Relaxed structures from a DFT study of As substituting for Si at the coincidence interface of C54 TiSi2(001) with Si-terminated 3C-SiC(111)

They can include metastable forms and reference structures, such as a clean host or a free molecule. Learned potentials proposed many of the starting structures, and made any amorphous part.

A periodic cell (AsC28Si69Ti21), relaxed in r2SCAN with the first 23 atoms held:
119
Lattice="7.1153 4.1324 0 -7.1577 4.1324 0 -0.29 -1.2874 25.1803" pbc="T T T"
Si -1.06 2.913 21.237
Si 0.956 5.28 21.221
Si -0.024 -0.039 21.256
Si 2.013 2.316 21.264
Si -4.133 3.515 21.3
Si 4.022 4.667 21.301
Si -2.12 5.855 21.264
C 3.356 1.147 21.791
C 0.277 1.771 21.862
C -2.76 2.281 21.937
C -5.852 2.922 21.937
C 5.426 3.492 21.93
C 2.333 4.121 21.936
C -0.731 4.649 21.858
Ti -1.344 1.059 23.666
Si -1.376 4.418 23.725
Si 1.046 -0.406 23.824
Si 0.933 2.021 23.757
Si 5.71 2.688 23.832
Si -3.173 2.805 23.844
Si 2.775 3.618 23.831
Ti 0.907 5.341 23.764
Ti 3.352 1.139 23.972
Ti 0.07 4.5 0.619
Si -2.316 3.007 0.74
Ti -4.601 4.472 0.739
Ti 4.753 4.516 0.736
Si 0.128 1.76 0.772
Si 2.489 5.97 0.753
Si 0.014 7.239 0.797
Si 2.399 3.077 0.891
Si -2.264 5.925 0.889
Ti 0.11 0.365 2.914
Si -2.224 1.747 2.91
Si 2.499 1.729 2.917
Si -4.714 3.109 2.913
Si 0.048 3.115 2.855
Si 4.832 3.138 2.918
Ti -2.292 4.467 2.904
Ti 2.455 4.529 2.917
Si 0.117 5.876 2.864
Si -1.107 1.031 5.017
Ti 1.281 2.434 5.018
Ti -3.459 2.453 5.035
Si -5.809 3.814 5.037
Si 3.677 3.812 5.032
Si -1.049 3.864 5.014
Si -3.505 5.182 5.045
Si 1.237 5.183 5.049
Ti -1.101 6.566 5.022
Si 1.289 1.007 7.148
Ti -1.093 2.451 7.091
Si 1.33 3.824 7.134
Si 6.103 3.84 7.145
Si 3.667 5.169 7.116
Ti 3.686 2.446 7.191
Si -3.463 3.857 7.188
Si -1.169 5.183 7.171
Ti 1.254 6.569 7.219
Si 0.197 1.906 9.11
Si -2.256 3.08 9.227
Ti 4.886 4.517 9.236
Si 2.568 5.779 9.225
Ti 0.149 4.525 9.265
Si 2.441 3.097 9.354
Ti -4.689 4.499 9.438
Si -2.252 5.964 9.394
Si -0.052 7.198 9.424
Si 0.32 0.654 11.114
Si -2.347 1.672 11.376
Si 3.076 2.019 11.441
Si 0.091 3.154 11.395
Ti -2.224 4.374 11.373
Si 0.062 5.659 11.515
As -4.4 2.973 11.569
Ti 2.398 4.472 11.575
Ti 5.387 3.325 11.789
Si 0.003 -0.052 13.693
Si 2.032 2.302 13.659
Si -1.069 2.961 13.685
Si 4.062 4.728 13.713
Si -2.129 5.73 13.727
Si 0.908 5.302 13.779
Si -4.137 3.487 13.851
C 0.303 1.733 14.286
C 5.387 3.459 14.256
C 2.33 4.106 14.274
C -2.745 2.329 14.402
C -5.839 2.913 14.413
C -0.728 4.669 14.445
C -3.825 5.255 14.428
Si 0.304 1.725 16.213
Si 5.388 3.484 16.199
Si 2.326 4.094 16.214
Si -2.757 2.316 16.272
Si -5.838 2.912 16.282
Si -0.742 4.673 16.292
Si -3.809 5.268 16.287
C -1.393 1.12 16.837
C 3.691 2.921 16.844
C 1.652 0.549 16.886
C -4.463 1.718 16.866
C 0.635 3.492 16.852
C -2.443 4.086 16.898
C -0.419 6.455 16.874
Si -1.397 1.127 18.742
Si 0.628 3.487 18.742
Si 1.663 0.552 18.772
Si -4.452 1.721 18.759
Si 3.693 2.915 18.751
Si -2.446 4.088 18.774
Si -0.418 6.462 18.755
C -0.034 -0.037 19.376
C 1.988 2.336 19.366
C -1.083 2.898 19.353
C -4.139 3.478 19.391
C 4.028 4.673 19.392
C 0.956 5.269 19.359
C -2.099 5.87 19.369

A periodic cell (AsC28Si69Ti21), relaxed in r2SCAN with the first 23 atoms held:
119
Lattice="7.1153 4.1324 0 -7.1577 4.1324 0 -0.29 -1.2874 25.1803" pbc="T T T"
Si -1.06 2.913 21.237
Si 0.956 5.28 21.221
Si -0.024 -0.039 21.256
Si 2.013 2.316 21.264
Si -4.133 3.515 21.3
Si 4.022 4.667 21.301
Si -2.12 5.855 21.264
C 3.356 1.147 21.791
C 0.277 1.771 21.862
C -2.76 2.281 21.937
C -5.852 2.922 21.937
C 5.426 3.492 21.93
C 2.333 4.121 21.936
C -0.731 4.649 21.858
Ti -1.344 1.059 23.666
Si -1.376 4.418 23.725
Si 1.046 -0.406 23.824
Si 0.933 2.021 23.757
Si 5.71 2.688 23.832
Si -3.173 2.805 23.844
Si 2.775 3.618 23.831
Ti 0.907 5.341 23.764
Ti 3.352 1.139 23.972
Ti 0.07 4.506 0.617
Si -2.316 3.013 0.739
Ti -4.601 4.478 0.738
Ti 4.753 4.522 0.735
Si 0.128 1.765 0.77
Si 2.488 5.975 0.751
Si 0.015 7.245 0.795
Si 2.399 3.082 0.888
Si -2.264 5.931 0.888
Ti 0.103 0.375 2.911
Si 2.494 1.736 2.912
Si -2.23 1.754 2.909
Si -4.719 3.119 2.909
Si 0.043 3.124 2.851
Si 4.824 3.147 2.917
Ti -2.297 4.474 2.902
Ti 2.45 4.536 2.913
Si 0.109 5.884 2.86
Si -1.113 1.051 5.018
Ti -3.466 2.467 5.033
Ti 1.278 2.451 5.008
Si -5.816 3.835 5.029
Si 3.67 3.838 5.031
Si -1.055 3.868 5.012
Si -3.509 5.196 5.037
Si 1.234 5.2 5.037
Ti -1.106 6.579 5.019
Si 1.274 1.028 7.141
Ti -1.097 2.46 7.106
Si 1.306 3.849 7.117
Si 6.09 3.86 7.136
Si 3.636 5.201 7.134
Ti 3.676 2.464 7.171
Si -3.471 3.874 7.182
Si -1.17 5.194 7.16
Ti 1.247 6.593 7.195
Si 0.213 1.926 9.138
Si -2.277 3.096 9.249
Ti 4.87 4.53 9.231
Si 2.429 3.183 9.262
Ti 0.13 4.538 9.265
Si 2.536 5.913 9.266
Si -2.231 5.966 9.346
Ti -4.69 4.548 9.408
Si -0.074 7.199 9.379
Si 0.334 0.595 11.113
Si -2.44 1.684 11.376
Si 0.043 3.191 11.402
Ti -2.296 4.416 11.384
As 2.99 2.053 11.518
Si -4.449 2.975 11.487
Ti 2.38 4.53 11.47
Si 0.07 5.712 11.509
Ti 5.342 3.326 11.784
Si 0.003 -0.066 13.694
Si 2.042 2.266 13.75
Si -1.06 2.95 13.683
Si 4.049 4.73 13.7
Si -4.128 3.481 13.776
Si 0.923 5.29 13.764
Si -2.106 5.723 13.757
C 0.305 1.714 14.299
C 5.386 3.457 14.253
C 2.333 4.085 14.281
C -2.74 2.325 14.39
C -5.832 2.903 14.4
C -0.71 4.655 14.448
C -3.806 5.236 14.451
Si 0.304 1.714 16.227
Si 5.388 3.48 16.2
Si 2.33 4.085 16.224
Si -2.755 2.312 16.262
Si -5.832 2.905 16.27
Si -0.733 4.664 16.294
Si -3.798 5.252 16.298
C -1.394 1.115 16.839
C 3.695 2.912 16.85
C 1.657 0.539 16.889
C -4.46 1.713 16.863
C 0.639 3.482 16.859
C -2.434 4.076 16.904
C -0.415 6.449 16.87
Si -1.397 1.123 18.744
Si 0.63 3.482 18.746
Si 1.665 0.546 18.773
Si -4.45 1.718 18.757
Si 3.696 2.911 18.753
Si -2.441 4.082 18.776
Si -0.416 6.459 18.752
C -0.033 -0.04 19.376
C 1.99 2.331 19.368
C -1.08 2.893 19.356
C -4.137 3.474 19.392
C 4.028 4.67 19.394
C 0.958 5.266 19.359
C -2.096 5.866 19.37

A periodic cell (AsC28Si69Ti21), relaxed in r2SCAN with the first 23 atoms held:
119
Lattice="7.1153 4.1324 0 -7.1577 4.1324 0 -0.29 -1.2874 25.1803" pbc="T T T"
Si -1.06 2.913 21.237
Si 0.956 5.28 21.221
Si -0.024 -0.039 21.256
Si 2.013 2.316 21.264
Si -4.133 3.515 21.3
Si 4.022 4.667 21.301
Si -2.12 5.855 21.264
C 3.356 1.147 21.791
C 0.277 1.771 21.862
C -2.76 2.281 21.937
C -5.852 2.922 21.937
C 5.426 3.492 21.93
C 2.333 4.121 21.936
C -0.731 4.649 21.858
Ti -1.344 1.059 23.666
Si -1.376 4.418 23.725
Si 1.046 -0.406 23.824
Si 0.933 2.021 23.757
Si 5.71 2.688 23.832
Si -3.173 2.805 23.844
Si 2.775 3.618 23.831
Ti 0.907 5.341 23.764
Ti 3.352 1.139 23.972
Ti 0.068 4.497 0.62
Si -2.318 3.005 0.741
Ti -4.604 4.469 0.741
Ti 4.751 4.513 0.737
Si 0.127 1.757 0.774
Si 2.487 5.967 0.754
Si 0.011 7.236 0.797
Si 2.397 3.074 0.891
Si -2.266 5.922 0.89
Ti 0.107 0.361 2.916
Si -2.229 1.743 2.91
Si 2.496 1.725 2.919
Si -4.717 3.106 2.915
Si 0.045 3.112 2.856
Si 4.827 3.135 2.92
Ti -2.295 4.463 2.906
Ti 2.452 4.525 2.919
Si 0.116 5.873 2.866
Si -1.112 1.033 5.016
Ti -3.466 2.442 5.038
Ti 1.278 2.432 5.019
Si -5.817 3.801 5.04
Si 3.675 3.813 5.036
Si -1.053 3.85 5.019
Si -3.51 5.173 5.045
Ti -1.108 6.553 5.022
Si 1.229 5.175 5.052
Si 1.291 1 7.137
Ti -1.091 2.436 7.108
Si 1.322 3.819 7.145
Si 6.083 3.838 7.128
Si 3.634 5.169 7.136
Ti 3.683 2.441 7.19
Si -3.461 3.842 7.186
Si -1.164 5.168 7.174
Ti 1.25 6.557 7.228
Si 0.213 1.847 9.122
Si -2.283 3.054 9.243
Ti 4.856 4.499 9.232
Ti 0.127 4.486 9.293
Si 2.569 5.848 9.304
Si -0.079 7.275 9.342
Si 2.44 3.1 9.352
Ti -4.679 4.494 9.402
Si -2.262 5.944 9.374
Si 0.473 0.565 11.174
Si -2.429 1.648 11.377
Si 3.124 1.987 11.416
Si 0.099 3.009 11.385
Ti -2.179 4.362 11.383
Si -4.384 3.005 11.497
As 0.098 5.68 11.534
Ti 2.401 4.44 11.588
Ti 5.419 3.332 11.778
Si 0.017 -0.033 13.711
Si 2.035 2.302 13.658
Si -1.06 2.954 13.69
Si 4.069 4.737 13.695
Si -2.145 5.742 13.744
Si -4.134 3.483 13.773
Si 0.92 5.304 13.828
C 0.311 1.742 14.304
C 5.394 3.466 14.253
C 2.337 4.107 14.268
C -2.74 2.333 14.39
C -5.836 2.917 14.412
C -0.727 4.674 14.44
C -3.831 5.253 14.423
Si 0.307 1.729 16.222
Si 5.391 3.489 16.199
Si 2.331 4.095 16.216
Si -2.756 2.32 16.259
Si -5.833 2.915 16.28
Si -0.742 4.676 16.293
Si -3.811 5.267 16.279
C -1.393 1.125 16.837
C 3.693 2.921 16.841
C 1.654 0.551 16.888
C -4.46 1.721 16.862
C 0.637 3.496 16.853
C -2.443 4.088 16.894
C -0.417 6.457 16.873
Si -1.397 1.129 18.742
Si 3.694 2.916 18.75
Si 0.629 3.49 18.743
Si 1.665 0.553 18.772
Si -4.45 1.722 18.757
Si -2.445 4.09 18.771
Si -0.418 6.464 18.754
C -0.033 -0.035 19.375
C 1.989 2.337 19.365
C -1.082 2.9 19.352
C -4.138 3.479 19.39
C 4.028 4.674 19.392
C 0.957 5.271 19.358
C -2.098 5.871 19.368

A periodic cell (AsC28Si69Ti21), relaxed in r2SCAN with the first 23 atoms held:
119
Lattice="7.1153 4.1324 0 -7.1577 4.1324 0 -0.29 -1.2874 25.1803" pbc="T T T"
Si -1.06 2.913 21.237
Si 0.956 5.28 21.221
Si -0.024 -0.039 21.256
Si 2.013 2.316 21.264
Si -4.133 3.515 21.3
Si 4.022 4.667 21.301
Si -2.12 5.855 21.264
C 3.356 1.147 21.791
C 0.277 1.771 21.862
C -2.76 2.281 21.937
C -5.852 2.922 21.937
C 5.426 3.492 21.93
C 2.333 4.121 21.936
C -0.731 4.649 21.858
Ti -1.344 1.059 23.666
Si -1.376 4.418 23.725
Si 1.046 -0.406 23.824
Si 0.933 2.021 23.757
Si 5.71 2.688 23.832
Si -3.173 2.805 23.844
Si 2.775 3.618 23.831
Ti 0.907 5.341 23.764
Ti 3.352 1.139 23.972
Ti 0.078 4.507 0.619
Si -2.309 3.013 0.741
Ti -4.594 4.476 0.737
Ti 4.76 4.521 0.737
Si 0.135 1.765 0.77
Si 2.495 5.975 0.751
Si 0.021 7.243 0.798
Si 2.407 3.081 0.89
Si -2.257 5.93 0.888
Ti 0.127 0.374 2.913
Si 2.518 1.733 2.913
Si -2.207 1.753 2.909
Si -4.694 3.115 2.911
Si 0.066 3.123 2.853
Si 4.848 3.144 2.92
Ti -2.272 4.473 2.904
Ti 2.474 4.534 2.914
Si 0.135 5.882 2.863
Si -1.084 1.051 5.02
Ti 1.306 2.448 5.011
Ti -3.44 2.46 5.036
Si -5.79 3.823 5.028
Si 3.702 3.835 5.035
Si -1.027 3.867 5.018
Si -3.481 5.194 5.038
Si 1.259 5.186 5.043
Ti -1.079 6.574 5.022
Si 1.333 1.018 7.128
Ti -1.055 2.459 7.113
Si 1.37 3.836 7.133
Si 6.128 3.859 7.137
Si 3.682 5.191 7.142
Ti 3.72 2.461 7.182
Si -3.43 3.87 7.175
Si -1.133 5.192 7.166
Ti 1.296 6.574 7.194
Si 0.267 1.866 9.11
Si -2.283 3.09 9.237
Si 2.506 3.13 9.337
Ti 0.174 4.534 9.261
Ti 4.922 4.537 9.252
Si 2.584 5.879 9.289
Si -0.041 7.186 9.33
Ti -4.65 4.529 9.399
Si -2.23 5.972 9.392
Si 0.449 0.503 11.101
Si -2.422 1.696 11.418
As 0.143 3.229 11.425
Ti -2.176 4.388 11.381
Si 3.085 2.011 11.457
Si -4.407 3.031 11.498
Ti 2.429 4.507 11.547
Si 0.171 5.809 11.498
Ti 5.39 3.348 11.794
Si -0.003 -0.05 13.708
Si 2.043 2.276 13.677
Si -1.12 2.933 13.709
Si 4.042 4.732 13.718
Si -2.139 5.739 13.733
Si -4.149 3.482 13.791
Si 0.909 5.304 13.782
C 0.291 1.734 14.284
C 5.378 3.463 14.257
C 2.319 4.095 14.275
C -2.776 2.321 14.424
C -5.848 2.912 14.416
C -0.737 4.659 14.427
C -3.822 5.243 14.438
Si 0.295 1.725 16.215
Si 5.38 3.485 16.201
Si 2.318 4.09 16.217
Si -2.774 2.314 16.281
Si -5.843 2.91 16.28
Si -0.75 4.669 16.285
Si -3.812 5.261 16.288
C -1.402 1.119 16.84
C 3.684 2.918 16.846
C 1.645 0.548 16.886
C -4.476 1.714 16.874
C 0.626 3.49 16.852
C -2.448 4.083 16.902
C -0.427 6.451 16.87
Si -1.401 1.125 18.744
Si 0.623 3.486 18.742
Si 1.659 0.551 18.771
Si -4.459 1.719 18.762
Si 3.689 2.914 18.751
Si -2.448 4.087 18.775
Si -0.424 6.46 18.753
C -0.038 -0.039 19.376
C 1.984 2.335 19.366
C -1.086 2.897 19.355
C -4.143 3.477 19.392
C 4.024 4.672 19.394
C 0.95 5.268 19.361
C -2.102 5.869 19.37

A periodic cell (AsC28Si69Ti21), relaxed in r2SCAN with the first 23 atoms held:
119
Lattice="7.1153 4.1324 0 -7.1577 4.1324 0 -0.29 -1.2874 25.1803" pbc="T T T"
Si -1.06 2.913 21.237
Si 0.956 5.28 21.221
Si -0.024 -0.039 21.256
Si 2.013 2.316 21.264
Si -4.133 3.515 21.3
Si 4.022 4.667 21.301
Si -2.12 5.855 21.264
C 3.356 1.147 21.791
C 0.277 1.771 21.862
C -2.76 2.281 21.937
C -5.852 2.922 21.937
C 5.426 3.492 21.93
C 2.333 4.121 21.936
C -0.731 4.649 21.858
Ti -1.344 1.059 23.666
Si -1.376 4.418 23.725
Si 1.046 -0.406 23.824
Si 0.933 2.021 23.757
Si 5.71 2.688 23.832
Si -3.173 2.805 23.844
Si 2.775 3.618 23.831
Ti 0.907 5.341 23.764
Ti 3.352 1.139 23.972
Ti 0.067 4.495 0.621
Si -2.32 3.002 0.74
Ti -4.605 4.467 0.741
Ti 4.751 4.511 0.738
Si 0.126 1.751 0.771
Si 2.485 5.964 0.755
Si 0.011 7.234 0.798
Si 2.396 3.071 0.892
Si -2.267 5.922 0.889
Si 0.049 3.106 2.85
Ti 0.104 0.36 2.917
Si -2.231 1.741 2.912
Si 2.495 1.722 2.92
Si -4.719 3.103 2.916
Si 4.823 3.131 2.922
Ti -2.299 4.462 2.903
Ti 2.452 4.521 2.922
Si 0.112 5.87 2.867
Si -1.119 1.025 5.02
Ti -3.47 2.439 5.043
Ti 1.276 2.426 5.019
Si -5.815 3.808 5.04
Si -1.059 3.827 4.995
Si 3.674 3.809 5.046
Ti -1.108 6.557 5.023
Si -3.514 5.173 5.05
Si 1.23 5.171 5.05
Si 1.278 1.002 7.149
Ti -1.095 2.435 7.106
Si 1.325 3.818 7.14
Si 6.11 3.848 7.144
Si -1.13 5.126 7.1
Si 3.635 5.167 7.148
Ti 3.682 2.437 7.216
Si -3.462 3.837 7.187
Ti 1.25 6.557 7.217
Si 0.183 1.87 9.141
Ti 4.854 4.479 9.244
Si -2.302 2.983 9.258
Ti 0.101 4.506 9.269
Si 2.525 5.837 9.307
Si 2.364 3.122 9.373
Ti -4.684 4.507 9.412
As -2.248 5.959 9.414
Si 0.01 7.23 9.404
Si 0.414 0.599 11.171
Si -2.449 1.637 11.386
Si 0.053 3.141 11.399
Ti -2.267 4.378 11.365
Si 2.953 1.981 11.476
Si -4.433 2.969 11.498
Si 0.107 5.7 11.512
Ti 2.368 4.468 11.596
Ti 5.355 3.321 11.802
Si 0.008 -0.045 13.704
Si 2.034 2.289 13.693
Si -1.057 2.958 13.69
Si 4.057 4.736 13.706
Si -2.13 5.738 13.735
Si -4.137 3.488 13.779
Si 0.911 5.313 13.782
C 0.304 1.734 14.303
C 5.388 3.464 14.252
C 2.328 4.108 14.271
C -2.741 2.336 14.387
C -5.837 2.92 14.411
C -0.726 4.672 14.441
C -3.818 5.25 14.434
Si 0.304 1.727 16.224
Si 5.388 3.488 16.198
Si 2.327 4.097 16.214
Si -2.756 2.322 16.26
Si -5.834 2.917 16.277
Si -0.74 4.676 16.291
Si -3.806 5.265 16.286
C -1.395 1.124 16.837
C 3.691 2.922 16.842
C 1.655 0.551 16.889
C -4.461 1.722 16.861
C 0.636 3.495 16.854
C -2.44 4.087 16.898
C -0.417 6.458 16.871
Si -1.398 1.129 18.742
Si 3.693 2.916 18.75
Si 0.629 3.49 18.743
Si 1.664 0.553 18.772
Si -4.451 1.723 18.756
Si -2.444 4.089 18.773
Si -0.418 6.464 18.753
C -0.034 -0.035 19.376
C 1.989 2.337 19.366
C -1.082 2.899 19.354
C -4.138 3.479 19.391
C 4.028 4.674 19.392
C 0.957 5.271 19.358
C -2.098 5.871 19.368

A periodic cell (AsC28Si69Ti21), relaxed in r2SCAN with the first 23 atoms held:
119
Lattice="7.1153 4.1324 0 -7.1577 4.1324 0 -0.29 -1.2874 25.1803" pbc="T T T"
Si -1.06 2.913 21.237
Si 0.956 5.28 21.221
Si -0.024 -0.039 21.256
Si 2.013 2.316 21.264
Si -4.133 3.515 21.3
Si 4.022 4.667 21.301
Si -2.12 5.855 21.264
C 3.356 1.147 21.791
C 0.277 1.771 21.862
C -2.76 2.281 21.937
C -5.852 2.922 21.937
C 5.426 3.492 21.93
C 2.333 4.121 21.936
C -0.731 4.649 21.858
Ti -1.344 1.059 23.666
Si -1.376 4.418 23.725
Si 1.046 -0.406 23.824
Si 0.933 2.021 23.757
Si 5.71 2.688 23.832
Si -3.173 2.805 23.844
Si 2.775 3.618 23.831
Ti 0.907 5.341 23.764
Ti 3.352 1.139 23.972
Ti 0.061 4.493 0.62
Si -2.326 3 0.739
Ti -4.61 4.467 0.742
Ti 4.746 4.511 0.737
Si 0.122 1.753 0.776
Si 2.48 5.963 0.755
Si 0.005 7.234 0.799
Si 2.391 3.075 0.889
Si -2.271 5.92 0.89
Ti 0.089 0.359 2.921
Si -2.243 1.74 2.914
Si 2.471 1.724 2.915
Si -4.732 3.103 2.915
Si 0.025 3.108 2.857
Si 4.81 3.132 2.918
Ti -2.31 4.458 2.904
Ti 2.434 4.522 2.921
Si 0.099 5.87 2.869
Si -1.138 1.02 5.026
Ti -3.487 2.434 5.04
Ti 1.254 2.427 5.02
Si -5.837 3.792 5.04
Si -1.075 3.843 5.026
Si 3.657 3.809 5.037
Si -3.53 5.191 5.02
Ti -1.13 6.552 5.026
Si 1.204 5.167 5.055
Si 1.248 0.986 7.131
Ti -1.12 2.419 7.127
Si -3.535 3.876 7.13
Si 3.564 5.142 7.13
Ti 3.645 2.435 7.191
Si 1.284 3.811 7.152
Si 6.055 3.824 7.157
Si -1.2 5.181 7.165
Ti 1.214 6.556 7.238
Si 0.243 1.81 9.152
As -2.35 3.033 9.222
Ti 4.801 4.502 9.237
Ti 0.049 4.446 9.291
Si 2.422 5.788 9.33
Si 2.395 3.084 9.366
Ti -4.701 4.475 9.408
Si -2.307 6.002 9.4
Si -0.102 7.208 9.432
Si 0.486 0.545 11.217
Ti -2.245 4.335 11.343
Si 3.088 1.974 11.421
Si 0.075 3.072 11.432
Si -2.485 1.592 11.45
Si -4.455 2.969 11.519
Si 0.096 5.652 11.512
Ti 2.358 4.422 11.619
Ti 5.405 3.298 11.764
Si 0.029 -0.048 13.709
Si 2.046 2.299 13.667
Si -1.034 2.953 13.702
Si 4.08 4.735 13.71
Si -2.112 5.741 13.728
Si -4.131 3.486 13.782
Si 0.923 5.314 13.782
C 0.324 1.731 14.31
C 5.406 3.462 14.252
C 2.346 4.111 14.262
C -2.726 2.339 14.388
C -5.825 2.914 14.422
C -0.714 4.671 14.441
C -3.808 5.255 14.416
Si 0.317 1.725 16.226
Si 5.399 3.486 16.2
Si 2.338 4.096 16.209
Si -2.746 2.322 16.262
Si -5.824 2.914 16.283
Si -0.731 4.676 16.291
Si -3.798 5.267 16.276
C -1.385 1.123 16.837
C 3.7 2.921 16.839
C 1.666 0.55 16.889
C -4.451 1.72 16.862
C 0.646 3.495 16.852
C -2.433 4.089 16.894
C -0.408 6.456 16.875
Si -1.393 1.128 18.742
Si 3.698 2.916 18.749
Si 0.635 3.49 18.742
Si 1.671 0.553 18.772
Si -4.445 1.721 18.757
Si -2.44 4.09 18.771
Si -0.413 6.463 18.755
C -0.029 -0.035 19.375
C 1.993 2.337 19.366
C -1.077 2.9 19.352
C -4.133 3.478 19.391
C 4.033 4.673 19.392
C 0.962 5.271 19.358
C -2.094 5.871 19.368

A periodic cell (AsC28Si69Ti21), relaxed in r2SCAN with the first 23 atoms held:
119
Lattice="7.1153 4.1324 0 -7.1577 4.1324 0 -0.29 -1.2874 25.1803" pbc="T T T"
Si -1.06 2.913 21.237
Si 0.956 5.28 21.221
Si -0.024 -0.039 21.256
Si 2.013 2.316 21.264
Si -4.133 3.515 21.3
Si 4.022 4.667 21.301
Si -2.12 5.855 21.264
C 3.356 1.147 21.791
C 0.277 1.771 21.862
C -2.76 2.281 21.937
C -5.852 2.922 21.937
C 5.426 3.492 21.93
C 2.333 4.121 21.936
C -0.731 4.649 21.858
Ti -1.344 1.059 23.666
Si -1.376 4.418 23.725
Si 1.046 -0.406 23.824
Si 0.933 2.021 23.757
Si 5.71 2.688 23.832
Si -3.173 2.805 23.844
Si 2.775 3.618 23.831
Ti 0.907 5.341 23.764
Ti 3.352 1.139 23.972
Ti 0.055 4.487 0.617
Si -2.33 2.996 0.738
Ti -4.614 4.463 0.741
Ti 4.74 4.506 0.734
Si 0.116 1.75 0.773
Si 2.473 5.957 0.753
Si 0 7.228 0.793
Si 2.386 3.069 0.888
Si -2.277 5.916 0.889
Ti 0.076 0.352 2.911
Si -2.257 1.733 2.91
Si 2.461 1.719 2.916
Si -4.743 3.097 2.909
Si 0.015 3.103 2.852
Si 4.793 3.128 2.917
Ti -2.325 4.454 2.902
Ti 2.421 4.517 2.918
Si 0.085 5.863 2.859
Si -1.147 1.01 5.017
Ti -3.5 2.43 5.034
Ti 1.238 2.419 5.016
Si -5.859 3.769 5.022
Si -1.09 3.841 5.012
Si 3.636 3.803 5.037
Si -3.55 5.168 5.035
Si 1.188 5.165 5.05
Ti -1.146 6.536 5.014
Si 1.273 0.968 7.097
Ti -1.15 2.432 7.097
Si 1.29 3.825 7.134
Si 6.037 3.791 7.119
Si 3.575 5.164 7.134
Ti 3.632 2.427 7.189
Si -3.511 3.844 7.168
Si -1.213 5.157 7.182
Ti 1.194 6.549 7.242
As 0.116 1.772 9.127
Si -2.429 3.063 9.227
Ti 4.824 4.49 9.211
Ti 0.069 4.437 9.296
Si 2.484 5.81 9.328
Si 2.436 3.111 9.352
Ti -4.736 4.467 9.406
Si -2.313 5.928 9.391
Si -0.108 7.164 9.479
Si 0.515 0.494 11.312
Si -2.454 1.622 11.36
Si 3.055 1.96 11.408
Ti -2.252 4.327 11.389
Si -4.445 2.955 11.512
Si 0.035 3.059 11.467
Si 0.079 5.629 11.523
Ti 2.36 4.414 11.615
Ti 5.386 3.289 11.755
Si 0.055 -0.047 13.718
Si 2.051 2.302 13.673
Si -1.02 2.96 13.728
Si 4.089 4.74 13.694
Si -2.103 5.744 13.732
Si -4.115 3.487 13.782
Si 0.932 5.317 13.786
C 5.419 3.468 14.242
C 0.334 1.735 14.327
C 2.357 4.114 14.263
C -2.715 2.337 14.386
C -5.807 2.913 14.43
C -3.8 5.258 14.418
C -0.705 4.679 14.454
Si 0.324 1.728 16.235
Si 5.406 3.489 16.198
Si 2.345 4.098 16.209
Si -2.739 2.322 16.262
Si -5.814 2.914 16.288
Si -0.725 4.681 16.299
Si -3.792 5.268 16.278
C -1.379 1.124 16.84
C 3.707 2.923 16.838
C 1.673 0.551 16.894
C -4.443 1.72 16.866
C 0.653 3.499 16.857
C -2.428 4.089 16.896
C -0.402 6.461 16.878
Si -1.389 1.129 18.744
Si 3.703 2.917 18.748
Si 0.639 3.492 18.745
Si 1.675 0.553 18.775
Si -4.44 1.722 18.759
Si -2.437 4.09 18.772
Si -0.409 6.466 18.757
C -0.025 -0.034 19.377
C 1.997 2.339 19.367
C -1.074 2.901 19.353
C -4.13 3.478 19.393
C 4.036 4.673 19.394
C 0.965 5.273 19.36
C -2.091 5.872 19.369
